Relaxed structures: Fd-3m ZrW2(111) on I-4 InPS4(100)

2 cells of ZrW2(111) on 1 of InPS4(100), with [10-1] along [010]; the film is strained by +4.8% and −2.8% in the plane and −0.5% along its normal. The learned potential PET-MAD placed the film on the substrate, for up to three pairs of terminations. DFT then relaxed up to 6 Å on each side of the interface, with the rest of the substrate held and the rest of the film rigid, and the same atoms of each slab alone.

The interface (7 In, 7 P, 28 S, 24 W and 12 Zr atoms), relaxed in r2SCAN+rVV10:
78
Lattice="5.6373 0 0 0 9.0581 0 0 0 46.08" pbc="T T F"
S 3.793 7.943 7.091
S 1.341 5.667 7.245
P 2.586 6.724 8.247
In 5.181 8.206 9.093
S 4.073 5.721 9.404
S 1.815 7.907 9.802
S 1.068 3.353 9.905
S 4.233 1.204 10.165
P 5.627 2.244 11.246
In 2.818 4.534 11.248
S 1.331 1.145 12.321
S 4.546 3.345 12.601
S 3.909 7.874 12.723
S 1.47 5.713 12.98
In 0 0 14.071
P 2.819 6.794 14.071
S 4.167 5.713 15.162
S 1.728 7.874 15.42
S 1.091 3.345 15.541
S 4.289 1.184 15.799
P 0 2.265 16.89
In 2.819 4.529 16.89
S 1.349 1.184 17.98
S 4.546 3.345 18.238
S 3.909 7.874 18.36
S 1.47 5.713 18.618
In 0 0 19.708
P 2.819 6.794 19.708
S 4.167 5.713 20.799
S 1.203 3.027 21.119
S 1.714 7.844 21.073
S 4.376 0.979 21.625
In 2.65 4.563 22.379
P 0.088 2.167 22.616
S 4.543 3.503 23.64
S 1.264 1.39 24.087
S 1.883 5.563 24.43
S 3.924 8.718 24.606
In 0.497 3.775 25.759
S 3.254 2.52 26.398
P 3.052 8.261 26.397
Zr 5.517 0.588 26.458
S 0.029 6.844 26.452
Zr 3.147 5.421 26.742
W 3.029 0.811 28.248
W 1.665 3.072 28.254
W 4.556 3.082 28.311
W 0.274 5.306 28.307
W 1.612 7.609 28.284
W 4.462 7.603 28.411
Zr 0.221 0.785 29.861
Zr 3.076 5.328 29.929
W 0.267 3.8 30.5
W 3.024 8.347 30.493
Zr 3.078 2.301 30.989
Zr 0.246 6.819 31.018
W 1.653 0.013 32.657
W 4.47 0.013 32.659
W 0.243 2.277 32.66
W 1.652 4.542 32.659
W 4.472 4.543 32.657
W 3.062 6.806 32.66
Zr 3.062 2.261 34.304
Zr 0.244 6.79 34.304
W 0.245 0.737 34.837
W 3.063 5.266 34.837
Zr 0.244 3.762 35.397
Zr 3.062 8.291 35.397
W 1.645 1.48 37.035
W 4.485 1.48 37.035
W 1.667 6.009 37.035
W 4.463 6.01 37.035
W 3.067 3.764 37.053
W 0.248 8.293 37.053
Zr 0.247 3.76 38.512
Zr 3.066 8.289 38.512
W 3.065 2.174 38.992
W 0.246 6.703 38.992

The strained slab of Fd-3m ZrW2(111) alone (24 W and 12 Zr atoms), relaxed in r2SCAN+rVV10:
36
Lattice="5.6373 0 0 0 9.0581 0 0 0 25.6" pbc="T T F"
Zr 0.256 0.842 6.733
Zr 3.075 5.371 6.734
W 3.075 0.841 8.091
W 0.256 5.37 8.091
W 1.689 3.062 8.154
W 4.46 3.063 8.155
W 1.642 7.592 8.155
W 4.508 7.592 8.154
Zr 0.256 0.806 9.776
Zr 3.075 5.335 9.776
W 0.256 3.83 10.3
W 3.075 8.359 10.3
Zr 3.075 2.307 10.847
Zr 0.256 6.836 10.847
W 1.666 0.028 12.486
W 4.483 0.028 12.489
W 0.256 2.292 12.49
W 1.665 4.557 12.489
W 4.485 4.557 12.486
W 3.075 6.821 12.49
Zr 3.075 2.276 14.134
Zr 0.257 6.805 14.134
W 0.257 0.752 14.667
W 3.076 5.281 14.667
Zr 0.257 3.777 15.227
Zr 3.075 8.306 15.227
W 1.658 1.495 16.864
W 4.498 1.495 16.865
W 3.079 3.778 16.883
W 1.679 6.024 16.865
W 4.476 6.024 16.864
W 0.261 8.307 16.883
Zr 0.26 3.775 18.342
Zr 3.079 8.304 18.342
W 3.078 2.189 18.822
W 0.259 6.718 18.822

The interface (7 In, 7 P, 28 S, 24 W and 12 Zr atoms), relaxed in r2SCAN+rVV10:
78
Lattice="5.6373 0 0 0 9.0581 0 0 0 44.8" pbc="T T F"
S 3.793 7.943 6.551
S 1.341 5.667 6.705
P 2.586 6.724 7.707
In 5.181 8.206 8.553
S 4.073 5.721 8.864
S 1.815 7.907 9.262
S 1.068 3.353 9.365
S 4.233 1.204 9.625
P 5.627 2.244 10.706
In 2.818 4.534 10.708
S 1.331 1.145 11.781
S 4.546 3.345 12.061
S 3.909 7.874 12.182
S 1.47 5.713 12.44
In 0 0 13.531
P 2.819 6.794 13.531
S 4.167 5.713 14.622
S 1.728 7.874 14.88
S 1.091 3.345 15.001
S 4.289 1.184 15.259
P 0 2.265 16.35
In 2.819 4.529 16.35
S 1.349 1.184 17.44
S 4.546 3.345 17.698
S 3.909 7.874 17.82
S 1.47 5.713 18.078
In 0 0 19.168
P 2.819 6.794 19.168
S 4.167 5.713 20.259
S 1.74 7.875 20.528
S 1.155 3.542 20.68
S 4.395 1.24 20.913
P 0.177 2.282 21.957
In 2.792 4.798 22.107
S 1.403 1.068 22.995
S 4.663 3.482 23.246
S 1.87 5.991 24.114
S 4.209 8.634 24.422
In 3.008 2.103 24.888
P 2.581 7.71 25.365
S 0.408 2.328 25.888
S 4.745 5.292 25.882
Zr 1.645 5.045 26.726
Zr 4.582 0.367 26.927
W 4.468 3.395 27.35
W 1.762 7.987 27.459
Zr 1.746 1.926 27.983
Zr 4.505 6.452 28.062
W 0.304 4.166 29.538
W 3.11 4.187 29.526
W 4.53 1.921 29.566
W 1.693 6.432 29.566
W 0.301 8.712 29.6
W 3.123 8.718 29.594
Zr 1.715 1.91 31.208
Zr 4.525 6.425 31.211
W 1.709 4.914 31.744
W 4.533 0.391 31.761
Zr 4.532 3.41 32.302
Zr 1.713 7.939 32.302
W 0.304 1.126 33.945
W 3.124 1.126 33.944
W 1.715 3.393 33.944
W 0.306 5.655 33.944
W 3.123 5.655 33.945
W 4.533 7.922 33.944
Zr 4.532 3.369 35.588
Zr 1.713 7.898 35.588
W 1.716 1.845 36.111
W 4.535 6.374 36.111
Zr 4.533 0.328 36.753
Zr 1.714 4.857 36.753
W 1.715 0.3 38.236
W 0.265 2.591 38.166
W 3.164 2.592 38.169
W 4.534 4.829 38.236
W 0.345 7.121 38.169
W 3.083 7.12 38.166

The strained slab of Fd-3m ZrW2(111) alone (24 W and 12 Zr atoms), relaxed in r2SCAN+rVV10:
36
Lattice="5.6373 0 0 0 9.0581 0 0 0 25.6" pbc="T T F"
Zr 0.5 1.551 7.171
Zr 3.319 6.08 7.171
W 3.316 0.018 7.679
W 0.497 4.547 7.679
Zr 3.317 3.035 8.194
Zr 0.498 7.564 8.194
W 1.901 0.755 9.748
W 4.732 0.755 9.748
W 1.913 5.284 9.748
W 4.72 5.284 9.748
W 0.498 3.02 9.767
W 3.317 7.549 9.767
Zr 3.316 3.008 11.381
Zr 0.497 7.537 11.381
W 0.498 1.488 11.921
W 3.316 6.017 11.921
Zr 0.497 4.514 12.468
Zr 3.315 9.043 12.468
W 1.907 2.23 14.111
W 4.727 2.23 14.11
W 3.317 4.496 14.111
W 1.908 6.759 14.11
W 4.725 6.759 14.111
W 0.498 9.025 14.111
Zr 0.497 4.473 15.755
Zr 3.315 9.002 15.755
W 3.318 2.949 16.277
W 0.5 7.478 16.277
Zr 0.498 1.432 16.919
Zr 3.316 5.961 16.919
W 1.867 3.695 18.333
W 4.766 3.696 18.336
W 1.948 8.225 18.336
W 4.685 8.224 18.333
W 3.317 1.404 18.403
W 0.499 5.933 18.403

The interface (7 In, 7 P, 28 S, 24 W and 12 Zr atoms), relaxed in r2SCAN+rVV10:
78
Lattice="5.6373 0 0 0 9.0581 0 0 0 46.08" pbc="T T F"
S 3.793 7.943 7.056
S 1.341 5.667 7.211
P 2.586 6.724 8.213
In 5.181 8.206 9.058
S 4.073 5.721 9.369
S 1.815 7.907 9.768
S 1.068 3.353 9.871
S 4.233 1.204 10.13
P 5.627 2.244 11.212
In 2.818 4.534 11.214
S 1.331 1.145 12.287
S 4.546 3.345 12.567
S 3.909 7.874 12.688
S 1.47 5.713 12.946
In 0 0 14.037
P 2.819 6.794 14.037
S 4.167 5.713 15.128
S 1.728 7.874 15.385
S 1.091 3.345 15.507
S 4.289 1.184 15.765
P 0 2.265 16.855
In 2.819 4.529 16.855
S 1.349 1.184 17.946
S 4.546 3.345 18.204
S 3.909 7.874 18.326
S 1.47 5.713 18.583
In 0 0 19.674
P 2.819 6.794 19.674
S 4.167 5.713 20.765
S 1.733 7.885 21.024
S 1.167 3.36 21.172
S 4.271 1.223 21.35
P 0.012 2.265 22.441
In 2.781 4.688 22.601
S 1.246 1.072 23.571
S 4.532 3.309 23.818
S 1.17 5.939 24.055
S 3.704 7.729 24.222
In 5.284 0.272 25.306
P 2.253 6.979 25.519
S 2.549 3.647 26.044
S 5.135 5.946 26.836
W 1.295 7.641 27.628
W 2.805 5.498 27.659
W 4.01 7.875 27.74
W 4.141 3.079 27.782
W 5.548 0.94 27.938
W 1.151 3.161 27.857
Zr 2.654 0.928 29.331
Zr 5.525 5.424 29.372
W 2.677 3.918 29.89
W 5.459 8.419 29.954
Zr 2.68 6.933 30.419
Zr 5.476 2.405 30.523
W 1.258 0.111 32.11
W 4.064 0.121 32.124
W 2.662 2.387 32.102
W 1.268 4.655 32.11
W 4.076 4.657 32.113
W 5.487 6.906 32.108
Zr 5.486 2.377 33.743
Zr 2.667 6.906 33.743
W 2.667 0.856 34.3
W 5.486 5.385 34.3
Zr 2.667 3.87 34.837
Zr 5.486 8.399 34.837
W 1.265 1.586 36.49
W 4.075 1.587 36.489
W 5.489 3.856 36.478
W 1.256 6.116 36.489
W 4.084 6.115 36.49
W 2.671 8.385 36.478
Zr 2.671 3.84 38.046
Zr 5.489 8.369 38.046
W 5.485 2.284 38.534
W 2.667 6.813 38.534
Zr 2.669 0.791 39.021
Zr 5.488 5.319 39.021

The strained slab of Fd-3m ZrW2(111) alone (24 W and 12 Zr atoms), relaxed in r2SCAN+rVV10:
36
Lattice="5.6373 0 0 0 9.0581 0 0 0 25.6" pbc="T T F"
W 5.455 0.929 7.19
W 2.636 5.458 7.19
W 1.181 3.155 7.252
W 4.088 3.151 7.25
W 1.269 7.681 7.251
W 3.999 7.683 7.251
Zr 2.635 0.891 8.666
Zr 5.454 5.42 8.666
W 2.635 3.898 9.307
W 5.454 8.427 9.307
Zr 5.454 2.391 9.849
Zr 2.635 6.92 9.849
W 1.229 0.116 11.488
W 4.041 0.115 11.488
W 2.635 2.373 11.495
W 1.223 4.644 11.488
W 4.048 4.645 11.488
W 5.454 6.902 11.494
Zr 5.454 2.367 13.125
Zr 2.635 6.896 13.125
W 2.636 0.845 13.682
W 5.454 5.375 13.682
Zr 2.635 3.859 14.219
Zr 5.454 8.388 14.219
W 1.234 1.575 15.872
W 4.043 1.577 15.871
W 5.457 3.846 15.86
W 1.224 6.106 15.871
W 4.052 6.104 15.872
W 2.639 8.375 15.86
Zr 2.639 3.83 17.427
Zr 5.457 8.359 17.427
W 5.453 2.274 17.915
W 2.635 6.803 17.915
Zr 2.637 0.78 18.403
Zr 5.456 5.309 18.403
